Relaxed structures: amorphous Co67B12Fe11Y10

A learned potential made each cell by melting and quenching, and DFT then relaxed it at 0 K.

A cell of the glass, with its volume free (B12Co66Fe11Y10), relaxed in r2SCAN:
99
Lattice="10.6496 0 0 0 10.6496 0 0 0 10.6496" pbc="T T T"
Y 2.689 1.238 0.036
Co 8.783 2.156 0.118
Y 8.394 6.709 0.167
Co 3.062 6.927 0.322
Co 10.449 0.649 0.484
Co 5.187 2.998 0.57
Co 3.081 4.271 0.605
Co 6.437 9.319 0.754
Co 3.885 9.276 0.85
Co 0.708 3.568 1
Co 5.359 7.279 0.992
Fe 7.073 0.968 1.246
Co 0.711 7.514 1.188
B 0.006 5.43 1.344
Co 1.36 9.857 1.545
Co 9.019 4.238 1.589
B 7.331 3.022 1.651
Co 4.84 0.534 1.8
Fe 6.3 4.959 1.786
B 3.892 6.06 1.849
Y 8.935 9.377 2.099
Co 1.885 5.587 2.272
Co 9.69 6.645 2.626
Co 2.722 8.053 2.599
B 3.239 10.179 2.599
Fe 7.067 7.205 2.676
Co 5.714 2.46 2.842
Co 4.149 4.332 2.825
B 8.12 5.496 2.777
B 5.229 6.393 2.917
Co 5.2 8.851 2.895
Y 9.377 1.757 3.007
Y 2.279 2.241 3.002
Co 0.497 8.421 3.313
Co 6.659 10.647 3.34
Co 7.638 3.772 3.654
Co 3.575 6.465 3.991
B 7.215 8.608 4.138
Co 1.956 10.154 4.133
Fe 4.492 0.395 4.318
Y 10.365 4.675 4.319
Co 9.158 7.944 4.543
Co 10.256 10.172 4.585
Co 5.709 4.781 4.671
Co 7.85 6.058 4.699
Co 2.592 4.581 4.781
Co 5.695 7.204 4.753
B 0.717 1.125 4.863
Fe 4.322 2.93 4.931
Co 3.858 8.799 4.927
B 5.842 9.282 4.912
Fe 6.65 2.008 4.971
Fe 7.984 10.38 5.196
Co 2.707 1.217 5.616
Y 1.435 7.442 5.578
Co 1.031 2.793 5.906
Fe 9.344 1.914 6.094
Co 7.974 4.022 6.114
Co 7.365 8.217 6.239
Co 4.056 5.81 6.336
Co 9.316 6.36 6.518
Co 9.713 9.01 6.488
Co 0.512 0.251 6.696
Co 5.795 10.18 6.66
Fe 6.56 6.082 6.766
Co 4.676 1.573 6.874
Co 1.479 5.015 6.897
Co 3.283 3.622 6.965
Co 7.196 1.512 7.099
Fe 5.809 3.658 7.106
Co 4.915 7.86 7.088
Co 10.071 3.869 7.531
Y 3.014 9.832 7.479
B 0.293 1.993 7.668
Co 7.896 10.047 7.692
Co 2.262 1.822 7.968
Co 0.631 8.376 8.161
Co 8.13 5.417 8.348
Co 0.026 6.066 8.395
Co 2.498 6.88 8.394
Co 8.879 7.851 8.361
B 9.78 9.768 8.424
Co 9.25 1.155 8.52
Co 7.985 3.13 8.477
Fe 6.627 8.302 8.775
Co 0.8 0.078 9.086
Co 4.149 3.018 9.056
Co 1.909 4.025 9.071
B 6.086 3.227 9.205
Y 5.042 5.607 9.341
Y 5.739 0.555 9.408
Co 4.398 8.358 9.473
Co 0.332 2.417 9.62
Co 9.828 4.423 9.935
Co 2.053 8.787 10.022
Co 8.328 10.031 10.042
Co 10.373 8.91 10.273
Co 1.195 5.809 10.354
Co 7.324 4.001 10.492

A cell of the glass, with its volume free (B12Co68Fe11Y10), relaxed in r2SCAN:
101
Lattice="10.7165 0 0 0 10.7165 0 0 0 10.7165" pbc="T T T"
B 1.858 8.522 0.138
Co 4.394 2.715 0.335
Co 6.211 7.512 0.35
Co 8.079 2.568 0.564
Co 2.644 6.592 0.606
Co 9.418 4.345 0.924
Co 2.012 1.656 1.075
Y 8.57 9.221 1.153
Co 8.031 6.369 1.252
Fe 0.631 10.196 1.253
Fe 10.081 1.66 1.362
Y 4.963 10.241 1.504
Y 0.128 6.931 1.569
Fe 4.043 4.825 1.658
Co 7.368 0.853 1.919
Co 4.521 7.263 1.924
B 7.766 4.117 2.027
Co 6.092 2.842 2.091
Co 2.407 8.738 2.129
Co 3.555 2.603 2.48
Co 6.257 5.293 2.563
Co 2.713 0.288 2.898
Y 0.803 3.729 2.908
Co 6.587 7.669 2.924
Co 8.82 2.71 3.099
Co 2.645 6.459 3.073
Co 8.92 5.355 3.194
Co 0.553 0.914 3.303
Co 10.66 9.218 3.306
Fe 8.989 0.288 3.623
Co 8.865 7.813 3.623
Co 4.859 1.016 3.691
Co 6.995 9.781 3.73
B 1.407 7.903 3.763
Co 4.222 8.977 3.906
Co 5.021 3.478 4.137
Co 4.809 6.194 4.078
Co 0.506 6.153 4.185
Co 6.918 1.528 4.297
Co 7.227 3.972 4.41
Co 2.993 4.613 4.389
Co 2.773 2.263 4.645
Co 1.877 9.641 4.663
Co 7.289 6.267 4.8
B 3.584 0.057 4.884
B 9.333 6.401 5.035
Co 9.599 4.292 5.146
Co 10.531 2.027 5.243
B 8.516 2.469 5.158
Co 5.814 7.944 5.261
Co 10.446 10.447 5.38
Co 10.567 8.079 5.505
Co 5.753 10.277 5.586
Co 1.259 3.954 5.803
Fe 8.077 8.592 5.78
Y 2.84 7.301 5.888
Co 4.605 1.678 6.03
Fe 1.777 0.876 6.142
Co 8.223 0.448 6.194
Co 0.068 5.965 6.443
Co 6.796 2.487 6.482
Y 4.982 4.78 6.602
Co 3.618 10.026 6.757
B 9.655 9.502 6.933
Fe 9.265 2.72 7.092
Co 0.988 9.268 7.128
Fe 2.964 3.012 7.346
Y 8.257 5.519 7.346
Co 6.049 0.381 7.726
B 10.613 4.313 7.729
B 1.077 7.217 7.72
Co 10.172 0.582 7.825
B 3.848 1.091 7.777
Co 1.905 5.146 7.798
Co 0.835 2.536 7.861
Co 9.793 7.816 8.048
Y 5.588 8.032 8.049
Co 1.951 0.297 8.363
B 10.714 5.909 8.44
Fe 8.232 9.809 8.379
Co 5.15 2.475 8.549
Co 7.681 1.838 8.623
Co 2.578 8.752 8.71
Co 3.227 6.595 8.918
Co 4.367 10.521 9.23
Co 9.51 3.211 9.417
Co 2.935 1.971 9.533
Co 3.948 4.506 9.566
Co 7.958 7.623 9.609
Co 0.218 9.575 9.65
Co 0.876 7.22 9.679
Fe 0.507 1.291 9.949
Co 9.481 5.975 10.004
Fe 6.554 9.855 10.003
Co 8.926 0.62 10.168
Y 1.285 4.241 10.261
Y 6.594 4.605 10.266
Co 6.266 1.422 10.416
Co 4.026 8.359 10.51
B 4.472 6.298 10.597
Co 2.545 10.435 10.651

A cell of the glass, with its volume free (B12Co66Fe11Y10), relaxed in r2SCAN:
99
Lattice="10.6209 0 0 0 10.6209 0 0 0 10.6209" pbc="T T T"
Y 5.207 1.943 0.113
Co 10.137 10.092 0.335
B 0.938 1.365 0.514
Co 0.621 7.695 0.613
Co 8.775 8.133 0.743
Co 1.849 9.743 0.663
Co 1.652 5.123 0.931
Co 6.268 8.222 0.901
Co 4.512 9.889 0.891
Co 7.711 3.094 1.015
Fe 7.686 5.779 1.04
Y 3.379 7.315 0.997
B 3.244 3.831 1.08
Co 5.233 4.461 1.338
Co 2.871 0.997 1.452
Co 9.693 1.725 1.594
Y 7.404 0.019 1.834
Co 1.557 2.832 2.015
Co 0.728 0.494 2.44
Y 10.037 4.389 2.458
Co 9.54 6.969 2.557
Co 3.879 2.811 2.704
Fe 0.239 8.936 2.716
Co 1.36 6.684 2.847
Co 4.588 0.552 2.912
Co 3.159 5.097 2.862
Fe 5.447 6.284 2.897
Co 7.343 7.554 2.937
Co 2.646 9.519 2.875
Co 6.168 2.366 3
Co 7.228 4.557 2.974
Co 5.226 8.85 3.021
B 8.846 8.851 3.091
Co 8.439 2.386 3.449
B 5.215 4.157 3.409
Co 2.401 1.314 3.804
Co 3.468 7.317 3.879
Fe 9.351 0.133 4.017
Co 0.193 2.195 4.112
B 5.908 0.023 4.274
Co 2.027 3.7 4.368
Co 7.355 9.356 4.47
Co 8.183 5.932 4.6
Co 10.518 6.109 4.582
Co 1.275 8.16 4.806
Co 9.505 8.291 4.94
Co 0.861 10.452 4.901
Co 7.366 1.22 5.004
Co 4.276 5.11 5.02
Co 6.48 4.247 5.193
Co 2.117 6.005 5.328
Y 4.542 2.236 5.409
Fe 8.806 3.688 5.428
Y 3.634 9.729 5.401
Y 5.942 7.303 5.669
Co 9.805 1.509 6.101
Co 1.601 1.943 6.141
Co 0.395 4.217 6.061
B 9.374 5.62 6.238
Co 8.444 10.088 6.352
Co 6.07 10.383 6.47
Co 2.875 4.072 6.653
Co 0.186 6.998 6.766
Co 8.489 7.434 7.104
Co 2.111 8.07 7.132
Co 10.551 9.483 7.062
Co 5.271 4.711 7.206
Co 7.75 5.023 7.286
B 1.559 5.507 7.327
Co 3.509 6.288 7.353
Co 2.062 10.582 7.384
Y 7.046 2.195 7.639
Fe 4.392 0.715 7.879
B 9.283 0.656 7.946
Co 9.651 2.892 7.97
B 2.519 1.876 8.083
Co 1.299 3.512 8.215
Fe 10.094 5.283 8.247
Co 6.287 6.73 8.191
Co 4.124 3.012 8.387
Fe 0.581 1.187 8.846
Y 4.237 8.724 8.815
B 4.648 6.088 8.931
Y 7.447 9.476 9.003
B 9.971 10.071 8.969
Co 9.924 7.928 9.081
Co 1.293 9.182 9.149
Fe 1.495 6.708 9.16
Fe 6.174 4.453 9.438
Co 8.062 6.508 9.469
Co 2.89 0.492 9.697
Co 8.464 4.099 9.715
B 1.082 4.701 9.74
Fe 3.443 4.77 9.79
Co 8.953 1.425 9.966
Co 2.28 2.711 10.268
Co 10.568 3.173 10.447
Co 10.075 5.788 10.598
Co 5.66 6.348 10.583

A cell of the glass, with its volume free (B12Co68Fe11Y10), relaxed in r2SCAN:
101
Lattice="10.7286 0 0 0 10.7286 0 0 0 10.7286" pbc="T T T"
Co 9.009 7.964 0.045
B 0.819 1.638 0.218
Co 4.935 3.718 0.305
Co 6.691 7.333 0.371
B 6.634 2.395 0.546
B 2.478 6.35 0.581
B 10.389 2.792 0.856
Co 0.437 6.785 0.949
Co 3.979 0.059 1.012
Co 2.939 8.33 0.966
Fe 6.464 0.185 1.14
Co 4.556 6.351 1.107
Co 1.652 10.658 1.109
Y 9.529 0.133 1.214
Fe 3.208 2.314 1.179
Co 6.859 4.802 1.182
Co 8.472 3.052 1.263
B 5.212 1.921 1.37
Co 2.621 4.584 1.613
Co 8.684 6.305 1.716
B 9.781 8.105 1.913
Co 7.785 8.698 2.004
Co 0.997 2.137 2.181
Fe 5.381 8.974 2.213
B 2.624 0.886 2.608
Co 6.911 2.078 2.646
Co 2.228 6.779 2.6
Co 0.796 8.68 2.642
Y 10.675 4.576 2.689
Co 6.551 6.67 2.68
Co 3.086 9.489 3.011
Co 4.613 1.115 3.117
Y 4.894 4.131 3.224
Fe 7.757 4.458 3.432
Co 7.167 10.654 3.442
Co 9.43 9.537 3.519
Fe 4.364 7.297 3.596
Co 1.063 0.067 3.651
Co 2.414 2.566 3.983
Co 2.431 4.949 4.015
Co 6.789 8.491 4.246
B 2.959 0.445 4.259
Y 9.627 1.663 4.283
Y 9.455 7.054 4.462
Co 4.915 9.995 4.511
Co 2.09 7.606 4.779
Co 6.339 6.194 4.929
Y 6.331 1.681 5.484
Fe 0.237 9.498 5.47
Co 8.446 4.606 5.635
Co 2.62 9.68 5.605
Co 8.452 9.992 5.552
Co 3.63 6.063 5.655
Co 3.72 1.372 5.752
Co 4.92 8.076 5.805
Co 1.289 1.153 5.944
Co 3.856 3.701 5.912
B 6.479 9.623 6.005
Co 6.006 4.386 6.142
Y 0.926 4.139 6.215
Fe 7.398 7.653 6.495
Fe 1.042 7.039 6.889
Fe 4.707 10.292 6.865
Co 9.504 8.518 7.113
Co 9.483 5.982 7.242
Co 10.275 0.325 7.257
Co 3.199 8.102 7.448
Y 8.735 2.623 7.502
Co 5.356 6.387 7.465
Co 3.19 2.493 7.742
Co 7.62 10.298 7.701
Co 2.61 0.131 7.778
Co 7.349 5.166 7.824
Co 3.063 5.611 7.789
Co 0.991 9.118 7.972
Co 5.912 8.705 8.125
Co 0.839 2.222 8.299
Co 4.983 4.007 8.313
B 2.155 3.828 8.739
B 4.182 9.467 8.687
Co 0.888 5.336 8.809
Co 7.805 7.355 8.798
Co 10.338 7.362 8.977
Co 9.412 9.721 9.116
Y 5.233 1.156 9.252
Co 0.588 0.177 9.502
Co 1.883 7.28 9.532
Fe 4.221 7.319 9.515
Co 7.08 3.426 9.637
B 3.462 3.139 9.779
Fe 5.99 5.582 9.763
Co 2.664 9.649 9.834
Co 7.806 1.108 9.942
Co 2.524 1.373 9.885
Co 9.79 2.066 9.876
Co 3.259 5.119 10.022
Y 9.255 4.984 10.106
Co 7.308 9.517 10.097
Co 1.321 3.575 10.609
Co 5.109 9.159 10.572
Co 0.529 8.873 10.692
